Relaxed crystal structures

CdCN2 (R-3m), relaxed in r2SCAN+D4:
{"group": "R-3m", "cell": {"a": 3.527, "c": 14.531}, "sites": [["Cd", "3a", 0, 0, 0], ["C", "3b", 0, 0, 0.5], ["N", "6c", 0, 0, 0.4156]]}

CdCN2 (P63/mmc), relaxed in r2SCAN+D4:
{"group": "P6_3/mmc", "cell": {"a": 3.525, "c": 9.701}, "sites": [["Cd", "2a", 0, 0, 0], ["C", "2c", "1/3", "2/3", 0.25], ["N", "4f", "1/3", "2/3", 0.1236]]}

CdCN2 (P63/mmc), relaxed in r2SCAN+D4:
{"group": "P6_3/mmc", "cell": {"a": 3.525, "c": 19.39}, "sites": [["Cd", "4f", "1/3", "2/3", 0.6251], ["C", "2a", 0, 0, 0], ["C", "2c", "1/3", "2/3", 0.25], ["N", "4e", 0, 0, 0.0632], ["N", "4f", "1/3", "2/3", 0.1868]]}

CdCN2 (P63/mmc), relaxed in r2SCAN+D4:
{"group": "P6_3/mmc", "cell": {"a": 3.525, "c": 38.788}, "sites": [["Cd", "4f", "1/3", "2/3", 0.5625], ["Cd", "4f", "1/3", "2/3", 0.6875], ["C", "2a", 0, 0, 0], ["C", "2b", 0, 0, 0.25], ["C", "4f", "1/3", "2/3", 0.125], ["N", "4e", 0, 0, 0.0316], ["N", "4e", 0, 0, 0.2184], ["N", "4f", "1/3", "2/3", 0.0934], ["N", "4f", "1/3", "2/3", 0.1566]]}
